Relaxed point defects in Sr5Ga6O14 (P21/c)

Each is one defect in a periodic cell, named by the atoms that it adds and removes. Nearby atoms may have rearranged, and its site needn't be the most stable one. Unless it was free, the lattice is the bulk crystal's, which may come from another functional.

F in place of one O atom (FGa24O55Sr20, charge -1), loosely relaxed in r2SCAN:
100
Lattice="8.1558 -8.1909 -0.0025 -8.1558 -8.1909 0.0025 -7.7157 0 -10.8826" pbc="T T T"
Sr -12.545 -10.302 -10.863
Sr -4.395 -10.263 -10.864
Sr -7.71 -8.219 -10.871
Sr 0.418 -8.182 -10.883
Sr -9.002 -3.351 -10.591
Sr -9.059 -11.546 -10.539
O -8.708 -14.081 -9.899
O -8.613 -5.902 -9.85
O -2.95 -11.813 -9.594
O -11.135 -11.773 -9.479
O -5.008 -14.254 -9.434
O -11.211 -8.283 -9.438
O -3.073 -8.288 -9.429
O -5.02 -6.048 -9.37
O -6.452 -11.653 -9.18
O -5.92 -8.866 -9.203
O -5.942 -0.68 -9.244
O -8.605 -9.706 -9.076
O -0.466 -9.694 -9.118
O -6.45 -3.485 -9.124
Ga -12.804 -7.718 -8.613
Ga -4.638 -7.704 -8.569
Ga -6.949 -10.098 -8.254
Ga -6.975 -1.903 -8.286
Ga -5.627 -13.006 -8.192
Ga -10.018 -8.901 -8.183
Ga -1.864 -8.903 -8.195
Ga -0.578 -5.944 -8.088
Ga -5.615 -4.807 -8.11
Ga -8.662 -5.97 -8.037
Ga -2.808 -11.779 -7.796
Ga -2.822 -3.583 -7.687
O -7.056 -13.816 -7.354
O -9.181 -7.563 -7.191
O -1.04 -7.55 -7.218
O -7.02 -5.591 -7.182
O -9.724 -4.764 -7.085
O -4.4 -12.329 -7.007
O -1.548 -4.75 -7.037
O -10.626 -10.111 -6.902
O -2.463 -10.143 -6.94
O -4.415 -4.169 -6.869
O -4.513 -15.977 -6.813
O -4.459 -7.656 -6.776
O 1.104 -10.043 -6.474
O -6.963 -10.05 -6.438
Sr 1.449 -7.533 -5.932
Sr -6.576 -7.492 -5.779
Sr -3.155 -14.342 -5.528
Sr -3.106 -6.108 -5.452
Sr -7.732 -12.425 -5.374
Sr 0.226 -12.296 -5.404
Sr -4.605 -1.971 -5.395
Sr -4.617 -10.387 -5.307
F -5.615 -13.793 -5.085
Sr -9.224 -8.962 -5.093
Sr -1.176 -8.911 -5.105
O -8.808 -6.396 -4.432
O -0.725 -6.425 -4.406
O -3.269 -8.721 -4.083
O -3.194 -0.405 -4.113
O -3.322 -3.982 -3.994
O -3.317 -12.335 -3.897
O -5.267 -6.223 -3.926
O 2.011 -11.545 -3.791
O -0.678 -10.738 -3.667
O -6.669 -8.856 -3.668
O 1.6 -8.684 -3.691
O -0.637 -2.671 -3.707
O -6.084 -11.681 -3.597
Ga -4.896 -4.548 -3.138
Ga -4.893 -13.04 -2.995
Ga 0.999 -10.269 -2.856
Ga -7.183 -10.444 -2.789
Ga -2.067 -3.399 -2.783
Ga -2.078 -11.592 -2.748
Ga -5.855 -7.495 -2.684
Ga 2.447 -7.247 -2.674
Ga -0.752 -14.518 -2.624
Ga -0.74 -6.356 -2.588
Ga -3.079 -8.703 -2.285
Ga 5.058 -8.668 -2.304
O -1.183 -12.904 -1.771
O -7.265 -6.725 -1.764
O -1.29 -4.755 -1.77
O 0.868 -6.743 -1.714
O -1.811 -15.698 -1.649
O -1.816 -7.538 -1.628
O -2.658 -10.343 -1.485
O -2.666 -2.147 -1.54
O 3.498 -8.183 -1.395
O -4.652 -8.116 -1.441
O -4.746 -4.559 -1.339
O 3.474 -4.408 -1.185
O 0.905 -10.434 -1.043
O 0.825 -2.263 -0.978
Sr 1.273 -12.99 -0.405
Sr 1.325 -4.849 -0.334
Sr -3.321 -6.107 -0.041
Sr 4.797 -6.137 -0.043

F in place of one O atom (FGa24O55Sr20, atomic moments summing to 0.6 μB), loosely relaxed in r2SCAN:
100
Lattice="8.1558 -8.1909 -0.0025 -8.1558 -8.1909 0.0025 -7.7157 0 -10.8826" pbc="T T T"
Sr -4.429 -10.259 -10.879
Sr -12.54 -10.287 -10.845
Sr 0.275 -8.154 -10.832
Sr -8.994 -11.56 -10.529
Sr -9.212 -3.417 -10.495
O -8.638 -14.106 -9.862
O -8.664 -5.899 -9.861
O -11.131 -11.841 -9.554
O -3.132 -11.78 -9.483
O -5.015 -14.235 -9.381
O -11.275 -8.338 -9.435
O -3.052 -8.265 -9.426
O -5.052 -6.064 -9.4
O -5.998 -0.627 -9.279
O -5.912 -8.882 -9.249
O -6.516 -11.675 -9.132
O -0.499 -9.764 -9.082
O -8.629 -9.657 -9.124
O -6.323 -3.422 -9.148
Ga -12.844 -7.716 -8.588
Ga -4.645 -7.712 -8.59
Ga -6.985 -10.066 -8.286
Ga -6.97 -1.882 -8.292
Ga -10.042 -8.9 -8.187
Ga -1.875 -8.92 -8.167
Ga -5.628 -12.984 -8.138
Ga -5.603 -4.802 -8.139
Ga -8.711 -5.962 -8.045
Ga -0.514 -5.988 -8.049
Ga -2.825 -3.627 -7.752
Ga -2.886 -11.789 -7.695
O -7.024 -13.794 -7.218
O -0.997 -7.589 -7.206
O -9.235 -7.545 -7.194
O -7.055 -5.535 -7.244
O -9.746 -4.754 -7.079
O -1.569 -4.796 -7.089
O -4.455 -12.378 -6.86
O -10.601 -10.167 -6.939
O -2.486 -10.136 -6.898
O -4.39 -4.219 -6.887
O -4.497 -15.954 -6.794
O -4.497 -7.702 -6.791
O -7.055 -9.971 -6.48
O 1.151 -10.018 -6.477
Sr 1.547 -7.465 -5.792
Sr -6.619 -7.398 -5.812
Sr -3.095 -14.393 -5.466
Sr -7.941 -12.291 -5.458
Sr -3.107 -6.158 -5.455
Sr 0.221 -12.264 -5.449
Sr -4.627 -10.176 -5.428
Sr -4.579 -2.04 -5.428
Sr -9.189 -8.955 -5.093
Sr -1.084 -8.91 -5.081
O -8.808 -6.39 -4.429
O -0.692 -6.374 -4.418
O -3.205 -8.658 -4.105
O -3.175 -0.497 -4.119
O -3.247 -12.275 -3.955
O -6.083 -11.677 -3.978
O -3.251 -3.986 -3.968
O 2.931 -6.281 -3.939
O -5.235 -6.216 -3.927
O 2.038 -11.598 -3.793
O -6.606 -8.795 -3.813
O -0.677 -10.796 -3.68
O 1.436 -8.816 -3.688
O -0.566 -2.6 -3.616
Ga -4.869 -12.793 -3.159
Ga -4.837 -4.562 -3.128
Ga -6.979 -10.417 -2.881
Ga 0.964 -10.415 -2.835
Ga -2.057 -11.596 -2.741
Ga -5.843 -7.503 -2.71
Ga 2.279 -7.49 -2.691
Ga -2.015 -3.357 -2.746
Ga -0.733 -14.513 -2.618
Ga -0.758 -6.318 -2.605
Ga -3.067 -8.705 -2.306
Ga 5.074 -8.674 -2.318
O -1.173 -12.907 -1.751
O -7.27 -6.788 -1.752
O 0.886 -6.704 -1.76
O -1.86 -15.649 -1.659
O -1.263 -4.735 -1.735
O -1.791 -7.54 -1.646
O -2.681 -10.357 -1.49
O -4.626 -8.092 -1.453
O 3.489 -8.13 -1.463
O -2.681 -2.131 -1.499
O -4.717 -4.568 -1.323
O 3.348 -4.554 -1.346
O 0.896 -10.48 -1.02
F 0.477 -2.339 -0.706
Sr 1.316 -13.071 -0.352
Sr 1.233 -4.849 -0.313
Sr -3.366 -6.197 -0.055
Sr -0.001 -8.213 -0.015
Sr 4.781 -6.087 -0.032

Zr in place of one Ga atom (Ga23O56Sr20Zr, charge +1), relaxed in r2SCAN:
100
Lattice="8.1558 -8.1909 -0.0025 -8.1558 -8.1909 0.0025 -7.7157 0 -10.8826" pbc="T T T"
Sr -2.819 -6.196 -10.855
Sr -4.396 -10.329 -10.763
Sr -7.701 -8.187 -10.85
Sr -15.785 -8.145 -10.832
Sr -12.558 -10.099 -10.736
Sr -9.062 -11.532 -10.567
Sr -8.954 -3.402 -10.521
O -8.597 -14.061 -9.873
O -8.573 -5.926 -9.87
O -2.936 -11.862 -9.555
O -11.198 -11.804 -9.578
O -5.026 -14.235 -9.359
O -11.225 -8.266 -9.405
O -3.064 -8.261 -9.382
O -5.01 -6.043 -9.397
O -5.931 -8.853 -9.21
O -6.447 -3.469 -9.172
O -5.92 -0.65 -9.158
O -6.406 -11.616 -9.143
O -8.631 -9.69 -9.106
O -0.441 -9.68 -9.142
Ga -4.656 -7.697 -8.558
Ga -12.783 -7.679 -8.53
Ga -6.982 -10.063 -8.261
Ga -6.977 -1.911 -8.273
Ga -10.009 -8.893 -8.165
Ga -1.82 -8.883 -8.198
Ga -5.635 -4.803 -8.151
Ga -5.618 -12.958 -8.129
Ga -8.659 -5.967 -8.056
Ga -0.52 -5.929 -8.061
Ga -2.803 -11.768 -7.761
Ga -2.872 -3.593 -7.765
O -7.043 -13.703 -7.216
O -0.956 -7.553 -7.224
O -9.212 -7.538 -7.169
O -7.022 -5.587 -7.21
O -1.604 -4.76 -7.107
O -9.682 -4.734 -7.104
O -2.452 -10.114 -6.951
O -4.384 -12.338 -6.917
O -10.643 -10.135 -6.923
O -4.443 -4.154 -6.908
O -4.538 -7.722 -6.754
O -4.474 -15.956 -6.74
O 1.108 -10.056 -6.465
O -7.07 -10.001 -6.45
Sr 1.453 -7.489 -5.929
Sr -6.696 -7.483 -5.786
Sr -3.103 -14.264 -5.601
Sr -4.623 -10.146 -5.476
Sr -3.152 -6.142 -5.469
Sr -7.957 -12.257 -5.433
Sr -7.908 -4.103 -5.424
Sr -4.671 -2.016 -5.409
Sr -1.137 -8.921 -5.104
Sr -9.448 -8.86 -5.027
O -8.908 -6.402 -4.407
O -0.726 -6.414 -4.429
O 2.822 -6.12 -4.341
O -3.276 -12.142 -4.066
O -3.249 -8.648 -4.096
O -5.269 -6.196 -3.952
O -3.287 -3.986 -3.974
O 4.662 -8.483 -3.866
O 2.02 -11.582 -3.783
O -6.147 -11.54 -3.79
O -0.681 -10.773 -3.664
O -6.702 -8.769 -3.666
O 1.536 -8.801 -3.706
O -0.705 -2.535 -3.647
Ga -4.873 -12.756 -3.377
Ga -4.871 -4.559 -3.12
Ga -2.087 -11.578 -2.78
Ga 0.966 -10.379 -2.835
Ga -7.197 -10.347 -2.819
Ga -5.852 -7.434 -2.692
Zr 2.608 -7.365 -2.728
Ga -2.04 -3.458 -2.733
Ga -0.759 -14.517 -2.595
Ga -0.763 -6.396 -2.617
Ga -3.109 -8.702 -2.298
Ga 5.189 -8.788 -2.132
O -1.338 -12.94 -1.761
O 0.902 -6.788 -1.808
O -7.256 -6.653 -1.766
O 3.342 -5.407 -1.751
O -1.171 -4.776 -1.768
O -1.702 -15.779 -1.587
O -1.796 -7.588 -1.628
O -2.837 -10.41 -1.529
O -4.656 -8.058 -1.434
O -2.625 -2.26 -1.434
O -4.721 -4.569 -1.322
O 3.622 -8.245 -1.239
O 0.87 -10.466 -1.024
O 1.013 -2.318 -1.013
Sr 1.381 -4.864 -0.407
Sr 1.304 -12.993 -0.338
Sr -3.32 -6.113 -0.013

Zr in place of one Ga atom (Ga23O56Sr20Zr, charge -1), loosely relaxed in r2SCAN:
100
Lattice="8.1558 -8.1909 -0.0025 -8.1558 -8.1909 0.0025 -7.7157 0 -10.8826" pbc="T T T"
Sr -4.367 -10.263 -10.771
Sr -7.766 -8.238 -10.846
Sr -15.728 -8.105 -10.84
Sr -2.845 -6.174 -10.841
Sr -9.109 -11.512 -10.734
Sr -12.564 -10.127 -10.747
Sr -9.003 -3.364 -10.504
O -8.623 -14.052 -9.857
O -8.533 -5.948 -9.882
O -2.982 -11.911 -9.593
O -11.17 -11.813 -9.57
O -5.084 -14.286 -9.395
O -11.237 -8.248 -9.371
O -3.132 -8.194 -9.448
O -5.065 -6.005 -9.331
O -0.459 -9.607 -9.167
O -5.975 -8.837 -9.177
O -6.415 -11.647 -9.133
O -8.654 -9.775 -9.12
O -6.522 -3.465 -9.101
O -5.91 -0.692 -9.135
Ga -12.811 -7.689 -8.488
Ga -4.699 -7.67 -8.541
Ga -6.999 -10.102 -8.258
Ga -1.876 -8.812 -8.279
Ga -9.993 -8.904 -8.18
Ga -7.027 -1.886 -8.238
Ga -5.656 -13.021 -8.149
Ga -8.613 -5.983 -8.067
Ga -5.661 -4.766 -8.067
Ga -0.543 -5.915 -8.039
Ga -2.857 -11.811 -7.78
Ga -2.839 -3.579 -7.753
O -7.046 -13.792 -7.205
O -2.65 -10.064 -7.185
O -9.084 -7.599 -7.222
O -1.072 -7.526 -7.206
O -9.721 -4.796 -7.215
O -7.049 -5.527 -7.118
O -1.557 -4.71 -7.054
O -4.431 -12.401 -6.939
O -10.664 -10.105 -6.935
O -4.416 -4.115 -6.891
O -4.544 -15.903 -6.697
O -4.522 -7.671 -6.75
O -7.045 -10.06 -6.441
O 1.006 -10.011 -6.435
Sr 1.375 -7.522 -5.782
Sr -6.649 -7.449 -5.754
Sr -3.102 -14.204 -5.523
Sr -4.592 -10.241 -5.45
Sr -3.085 -6.172 -5.438
Sr -7.798 -12.344 -5.343
Sr 0.015 -12.284 -5.288
Sr -4.658 -1.979 -5.349
Sr -1.336 -9.243 -5.218
Sr -9.284 -8.944 -5.08
O -2.359 -11.623 -4.899
O -8.856 -6.461 -4.429
O -0.686 -6.397 -4.393
O 2.917 -6.055 -4.195
O -3.329 -8.563 -4.09
O -3.301 -3.986 -3.967
O -3.226 -0.425 -3.978
O -5.258 -6.211 -3.95
O 1.963 -11.601 -3.758
O -6.047 -11.586 -3.678
O 1.756 -8.794 -3.653
O -6.734 -8.788 -3.647
O -0.646 -2.632 -3.643
O -0.668 -10.471 -3.345
Ga -4.573 -12.646 -3.104
Ga -4.898 -4.56 -3.138
Ga -2.256 -11.608 -3.01
Ga -7.151 -10.397 -2.79
Ga 1.037 -10.297 -2.765
Ga -5.842 -7.454 -2.694
Ga -2.049 -3.447 -2.734
Ga -0.732 -14.507 -2.617
Zr 2.551 -7.22 -2.605
Ga -0.839 -6.399 -2.589
Ga -3.122 -8.722 -2.298
Ga 5.252 -8.761 -2.203
O -1.239 -12.868 -1.915
O -7.227 -6.633 -1.774
O 0.789 -6.815 -1.743
O -1.243 -4.779 -1.728
O -1.682 -15.735 -1.57
O -1.886 -7.548 -1.585
O -2.869 -10.398 -1.534
O 3.157 -5.443 -1.526
O -4.691 -8.088 -1.413
O -2.589 -2.225 -1.438
O 3.701 -8.226 -1.308
O -4.711 -4.57 -1.34
O 0.98 -2.303 -0.972
O 1.037 -10.412 -0.935
Sr 1.308 -12.929 -0.381
Sr 1.239 -4.886 -0.305
Sr -3.349 -6.102 0.001

Zr in place of one Ga atom (Ga23O56Sr20Zr, charge +1), relaxed in HSE06:
100
Lattice="8.1558 -8.1909 -0.0025 -8.1558 -8.1909 0.0025 -7.7157 0 -10.8826" pbc="T T T"
Sr -7.704 -8.191 -10.857
Sr -2.823 -6.201 -10.857
Sr -4.396 -10.326 -10.772
Sr -15.794 -8.149 -10.835
Sr -12.553 -10.086 -10.744
Sr -9.068 -11.526 -10.58
Sr -8.962 -3.397 -10.533
O -8.609 -14.056 -9.856
O -8.581 -5.926 -9.853
O -11.189 -11.789 -9.575
O -2.926 -11.841 -9.55
O -11.232 -8.262 -9.393
O -3.068 -8.253 -9.367
O -5.012 -6.041 -9.379
O -5.027 -14.232 -9.34
O -5.93 -8.845 -9.212
O -6.444 -3.471 -9.161
O -5.921 -0.651 -9.169
O -6.401 -11.615 -9.132
O -8.628 -9.687 -9.114
O -0.437 -9.679 -9.145
Ga -4.66 -7.695 -8.553
Ga -12.793 -7.681 -8.535
Ga -6.979 -10.056 -8.273
Ga -6.973 -1.907 -8.282
Ga -10.006 -8.893 -8.176
Ga -1.813 -8.88 -8.206
Ga -5.622 -12.956 -8.122
Ga -0.521 -5.925 -8.051
Ga -5.642 -4.803 -8.142
Ga -8.66 -5.964 -8.046
Ga -2.797 -11.769 -7.762
Ga -2.866 -3.593 -7.768
O -7.042 -13.705 -7.212
O -0.958 -7.552 -7.232
O -9.219 -7.54 -7.18
O -7.026 -5.586 -7.201
O -1.603 -4.755 -7.107
O -9.685 -4.736 -7.101
O -2.447 -10.112 -6.971
O -4.379 -12.334 -6.929
O -10.647 -10.131 -6.943
O -4.438 -4.149 -6.924
O -4.486 -15.942 -6.751
O -4.548 -7.706 -6.756
O 1.117 -10.052 -6.48
O -7.055 -9.997 -6.469
Sr 1.461 -7.485 -5.917
Sr -6.69 -7.481 -5.77
Sr -3.11 -14.263 -5.593
Sr -4.61 -10.142 -5.473
Sr -3.152 -6.14 -5.457
Sr -7.954 -12.256 -5.436
Sr -7.915 -4.102 -5.423
Sr -4.671 -2.018 -5.406
Sr -1.142 -8.926 -5.109
Sr -9.449 -8.868 -5.037
O -8.915 -6.411 -4.389
O -0.728 -6.418 -4.418
O 2.823 -6.136 -4.319
O -3.232 -8.661 -4.094
O -3.289 -12.156 -4.041
O -3.294 -3.993 -3.957
O 4.675 -8.499 -3.872
O -5.267 -6.201 -3.929
O -6.143 -11.554 -3.79
O 2.017 -11.588 -3.783
O -0.681 -10.776 -3.665
O -6.696 -8.772 -3.653
O 1.546 -8.799 -3.685
O -0.698 -2.54 -3.657
Ga -4.883 -12.77 -3.365
Ga -4.878 -4.558 -3.117
Ga -2.087 -11.578 -2.784
Ga -7.19 -10.357 -2.832
Ga 0.967 -10.385 -2.84
Ga -5.859 -7.436 -2.682
Zr 2.6 -7.363 -2.715
Ga -2.036 -3.454 -2.746
Ga -0.762 -14.519 -2.584
Ga -0.762 -6.392 -2.614
Ga -3.101 -8.696 -2.303
Ga 5.192 -8.784 -2.142
O -1.344 -12.939 -1.771
O 0.9 -6.788 -1.804
O -7.26 -6.655 -1.757
O -1.179 -4.772 -1.782
O 3.325 -5.418 -1.744
O -1.706 -15.781 -1.587
O -1.795 -7.582 -1.633
O -2.83 -10.403 -1.545
O -4.648 -8.062 -1.45
O -2.617 -2.253 -1.457
O 3.625 -8.248 -1.256
O -4.733 -4.58 -1.325
O 0.877 -10.472 -1.036
O 1.025 -2.328 -1.033
Sr 1.382 -4.872 -0.399
Sr 1.311 -12.998 -0.329
Sr -3.326 -6.109 -0.012

Zr in place of one Ga atom (Ga23O56Sr20Zr, charge -1), relaxed in HSE06:
100
Lattice="8.1558 -8.1909 -0.0025 -8.1558 -8.1909 0.0025 -7.7157 0 -10.8826" pbc="T T T"
Sr -4.368 -10.264 -10.777
Sr -12.559 -10.11 -10.752
Sr -7.761 -8.233 -10.843
Sr -15.751 -8.11 -10.839
Sr -2.854 -6.182 -10.84
Sr -9.128 -11.501 -10.745
Sr -9.008 -3.351 -10.52
O -8.532 -5.946 -9.87
O -8.637 -14.053 -9.847
O -2.968 -11.893 -9.594
O -11.168 -11.796 -9.573
O -5.077 -14.278 -9.374
O -11.242 -8.246 -9.365
O -3.134 -8.19 -9.432
O -5.071 -6.002 -9.314
O -0.462 -9.608 -9.17
O -5.971 -8.836 -9.182
O -6.405 -11.647 -9.122
O -8.647 -9.765 -9.131
O -6.522 -3.46 -9.086
O -5.914 -0.684 -9.148
Ga -12.816 -7.691 -8.494
Ga -4.706 -7.668 -8.541
Ga -6.995 -10.099 -8.269
Ga -1.874 -8.816 -8.278
Ga -9.993 -8.906 -8.192
Ga -7.026 -1.875 -8.247
Ga -5.657 -13.016 -8.138
Ga -8.616 -5.983 -8.06
Ga -5.669 -4.763 -8.06
Ga -0.545 -5.914 -8.037
Ga -2.848 -11.811 -7.786
Ga -2.841 -3.583 -7.762
O -7.051 -13.785 -7.203
O -2.627 -10.073 -7.186
O -9.099 -7.599 -7.236
O -1.074 -7.527 -7.219
O -9.723 -4.797 -7.219
O -7.052 -5.533 -7.118
O -1.567 -4.716 -7.066
O -4.42 -12.397 -6.953
O -10.661 -10.11 -6.958
O -4.416 -4.11 -6.906
O -4.536 -7.661 -6.756
O -4.557 -15.891 -6.711
O -7.036 -10.056 -6.459
O 1.014 -9.995 -6.451
Sr 1.384 -7.512 -5.773
Sr -6.64 -7.439 -5.738
Sr -3.116 -14.197 -5.527
Sr -4.577 -10.247 -5.451
Sr -7.814 -12.336 -5.351
Sr -3.088 -6.183 -5.435
Sr 0.005 -12.289 -5.29
Sr -4.653 -1.983 -5.346
Sr -1.331 -9.255 -5.215
Sr -9.294 -8.946 -5.095
O -2.358 -11.632 -4.884
O -8.863 -6.467 -4.408
O -0.689 -6.387 -4.377
O 2.921 -6.079 -4.171
O -3.305 -8.578 -4.092
O -3.302 -3.997 -3.951
O -3.211 -0.453 -3.98
O -5.258 -6.216 -3.921
O 1.972 -11.601 -3.757
O -6.055 -11.601 -3.681
O -0.64 -2.628 -3.651
O -6.724 -8.79 -3.631
O 1.756 -8.786 -3.631
O -0.651 -10.488 -3.359
Ga -4.591 -12.654 -3.087
Ga -4.898 -4.56 -3.132
Ga -2.251 -11.612 -3.006
Ga -7.145 -10.404 -2.8
Ga 1.039 -10.304 -2.771
Ga -5.853 -7.454 -2.677
Ga -2.04 -3.444 -2.748
Ga -0.739 -14.509 -2.604
Zr 2.541 -7.221 -2.59
Ga -0.833 -6.391 -2.581
Ga -3.113 -8.712 -2.304
Ga 5.253 -8.761 -2.21
O -1.246 -12.874 -1.913
O -7.238 -6.64 -1.758
O 0.789 -6.809 -1.731
O -1.246 -4.771 -1.739
O -1.69 -15.739 -1.571
O -1.878 -7.543 -1.591
O -2.864 -10.385 -1.547
O 3.146 -5.454 -1.518
O -2.58 -2.224 -1.461
O -4.679 -8.086 -1.427
O 3.701 -8.23 -1.323
O -4.726 -4.583 -1.34
O 0.993 -2.311 -0.989
O 1.047 -10.414 -0.949
Sr 1.311 -12.936 -0.366
Sr 1.247 -4.889 -0.283
Sr -3.354 -6.097 -0.002

Zr in place of one Ga atom (Ga23O56Sr20Zr, atomic moments summing to 0.6 μB), relaxed in HSE06:
100
Lattice="8.1558 -8.1909 -0.0025 -8.1558 -8.1909 0.0025 -7.7157 0 -10.8826" pbc="T T T"
Sr -4.337 -10.335 -10.795
Sr -12.546 -10.078 -10.747
Sr -9.097 -11.542 -10.557
Sr -8.941 -3.464 -10.466
O -8.668 -14.082 -9.864
O -8.593 -5.97 -9.829
O -2.931 -11.883 -9.519
O -11.2 -11.742 -9.54
O -5.023 -14.217 -9.366
O -11.242 -8.262 -9.396
O -3.076 -8.282 -9.354
O -5.004 -6.048 -9.378
O -5.93 -8.854 -9.207
O -6.434 -3.477 -9.16
O -5.946 -0.639 -9.216
O -6.438 -11.625 -9.133
O -8.64 -9.682 -9.109
O -0.443 -9.704 -9.116
Ga -12.819 -7.67 -8.57
Ga -4.664 -7.702 -8.546
Ga -6.989 -10.059 -8.271
Ga -6.957 -1.905 -8.292
Ga -10.022 -8.892 -8.167
Ga -1.819 -8.898 -8.188
Ga -5.626 -12.957 -8.138
Ga -0.548 -5.93 -8.058
Ga -5.632 -4.809 -8.139
Ga -8.67 -5.991 -8.023
Ga -2.804 -11.792 -7.734
Ga -2.865 -3.582 -7.735
O -7.048 -13.738 -7.259
O -9.226 -7.561 -7.15
O -0.985 -7.554 -7.221
O -7.026 -5.589 -7.203
O -9.689 -4.756 -7.077
O -1.582 -4.734 -7.091
O -4.404 -12.332 -6.925
O -10.67 -10.111 -6.916
O -2.442 -10.13 -6.947
O -4.441 -4.151 -6.904
O -4.526 -15.939 -6.791
O -4.549 -7.699 -6.748
O 1.146 -10.053 -6.489
O -7.035 -9.995 -6.466
Sr 1.446 -7.487 -5.939
Sr -6.699 -7.477 -5.766
Sr -3.162 -14.301 -5.571
Sr -4.597 -10.122 -5.491
Sr -7.839 -12.339 -5.383
Sr -3.141 -6.129 -5.44
Sr -7.911 -4.117 -5.413
Sr -4.676 -1.98 -5.379
Sr -1.125 -8.913 -5.085
Sr -9.45 -8.907 -4.988
O -8.881 -6.41 -4.397
O -0.739 -6.43 -4.413
O 2.641 -5.993 -4.377
O -3.243 -12.183 -4.052
O -3.223 -8.658 -4.094
O 4.437 -8.076 -3.924
O -5.276 -6.187 -3.915
O -3.255 -4.039 -3.912
O 2.036 -11.576 -3.783
O -6.031 -11.437 -3.786
O -0.669 -10.78 -3.671
O 1.519 -8.798 -3.713
O -0.605 -2.623 -3.681
O -6.721 -8.733 -3.643
Ga -4.862 -12.74 -3.387
Ga -4.856 -4.546 -3.103
Ga -2.069 -11.581 -2.782
Ga 0.979 -10.374 -2.839
Ga -7.159 -10.338 -2.83
Zr 2.665 -7.361 -2.801
Ga -5.87 -7.414 -2.665
Ga -2.023 -3.363 -2.702
Ga -0.779 -14.529 -2.592
Ga -0.74 -6.367 -2.603
Ga 5.195 -8.868 -2.3
Ga -3.094 -8.687 -2.303
O -1.318 -12.932 -1.768
O 0.921 -6.783 -1.818
O 3.36 -5.426 -1.786
O -1.16 -4.753 -1.772
O -7.285 -6.679 -1.732
O -1.765 -15.773 -1.642
O -1.791 -7.573 -1.636
O -2.821 -10.4 -1.55
O -4.642 -8.054 -1.455
O 3.628 -8.303 -1.318
O -4.768 -4.582 -1.307
O -2.525 -2.262 -1.268
O 0.862 -10.48 -1.041
O 1.067 -2.321 -1.031
Sr 1.42 -4.879 -0.429
Sr 1.276 -13.009 -0.325
Sr 0.041 -8.208 -0.005
Sr 4.887 -6.298 -0.032
Sr -3.327 -6.106 -0.022
Sr -0.012 -0.06 -0.031

Hf in place of one Sr atom (Ga24HfO56Sr19, charge +2), loosely relaxed in r2SCAN:
100
Lattice="8.1558 -8.1909 -0.0025 -8.1558 -8.1909 0.0025 -7.7157 0 -10.8826" pbc="T T T"
Sr -7.696 -16.354 -10.878
Sr -12.511 -10.133 -10.822
Sr -9.076 -11.63 -10.472
Sr -8.976 -3.354 -10.502
O -8.621 -5.895 -9.855
O -8.644 -14.17 -9.787
O -2.985 -11.851 -9.571
O -11.222 -11.817 -9.539
O -3.214 -8.33 -9.498
O -5.09 -14.215 -9.334
O -5.963 -8.996 -9.259
O -11.297 -8.179 -9.322
O -5.123 -6.047 -9.345
O -5.905 -0.649 -9.242
O -8.682 -9.664 -9.134
O -0.512 -9.583 -9.065
O -6.772 -11.824 -8.938
O -6.59 -3.374 -8.91
Ga -4.771 -7.745 -8.605
Ga -12.885 -7.649 -8.511
Ga -7.062 -10.101 -8.253
Ga -10.034 -8.863 -8.18
Ga -2.025 -8.896 -8.231
Ga -7.027 -1.688 -8.216
Ga -5.688 -4.785 -8.078
Ga -5.758 -13.085 -8.039
Ga -0.609 -6.032 -7.98
Ga -8.702 -5.943 -8.041
Ga -2.922 -11.845 -7.764
Ga -2.857 -3.587 -7.74
O -9.252 -7.522 -7.159
O -1.47 -7.467 -7.184
O -1.614 -12.952 -7.061
O -7.079 -5.575 -7.144
O -1.488 -4.655 -7.08
O -7.038 -14.148 -7.024
O -2.562 -10.175 -6.988
O -10.713 -10.089 -6.952
O -4.511 -12.401 -6.883
O -4.413 -4.207 -6.876
O -4.605 -7.771 -6.807
O -4.797 -15.763 -6.646
O 1.114 -9.216 -6.46
O -7.103 -9.989 -6.44
Sr -6.665 -7.471 -5.755
Hf 1.658 -7.403 -5.593
Sr -3.213 -6.186 -5.574
Sr -3.023 -14.392 -5.476
Sr -7.841 -12.263 -5.466
Sr -4.645 -10.165 -5.46
Sr -4.533 -2.059 -5.352
Sr 0.131 -12.472 -5.28
Sr -1.205 -8.98 -5.226
Sr -9.208 -8.981 -5.108
O -0.144 -6.611 -4.536
O -8.82 -6.424 -4.38
O -3.257 -8.584 -4.158
O 2.825 -6.284 -4.153
O -3.163 -0.447 -4.129
O -3.189 -12.281 -4.001
O -5.301 -6.204 -3.971
O -3.251 -4.035 -3.995
O 1.694 -8.749 -3.865
O -6.113 -3.384 -3.87
O -6.065 -11.6 -3.82
O -0.645 -10.723 -3.698
O -6.641 -8.827 -3.65
O -0.604 -2.647 -3.693
Ga -4.819 -12.801 -3.239
Ga -4.858 -4.57 -3.16
Ga 1.028 -10.334 -2.921
Ga -7.132 -10.429 -2.814
Ga -2.002 -3.447 -2.772
Ga -2.024 -11.565 -2.746
Ga -5.817 -7.462 -2.686
Ga 2.435 -7.447 -2.683
Ga -0.561 -6.395 -2.707
Ga -0.699 -14.512 -2.566
Ga -3.036 -8.669 -2.365
Ga 5.203 -8.715 -2.334
O -1.1 -4.8 -1.87
O -1.136 -12.874 -1.763
O -1.685 -7.552 -1.794
O 1.01 -6.766 -1.76
O -7.205 -6.681 -1.73
O -1.752 -15.706 -1.621
O -2.724 -10.341 -1.538
O 3.616 -8.151 -1.508
O -4.564 -8.039 -1.462
O 3.428 -4.895 -1.479
O -2.579 -2.18 -1.528
O -4.712 -4.536 -1.361
O 1.006 -10.389 -1.11
O 1 -2.329 -0.999
Sr 1.328 -12.963 -0.339
Sr 1.365 -4.841 -0.33
Sr 3.403 -10.248 -0.047
Sr 0.008 -8.222 -0.028
Sr 4.81 -6.222 -0.009
Sr -3.32 -6.11 -0.049
